Relaxed crystal structures

ZrVN (P4/nmm), relaxed in r2SCAN:
{"group": "P4/nmm", "origin": 2, "cell": {"a": 3.228, "c": 7.339}, "sites": [["Zr", "2c", 0.25, 0.25, 0.162], ["V", "2c", 0.25, 0.25, 0.5717], ["N", "2c", 0.25, 0.25, 0.8502]]}
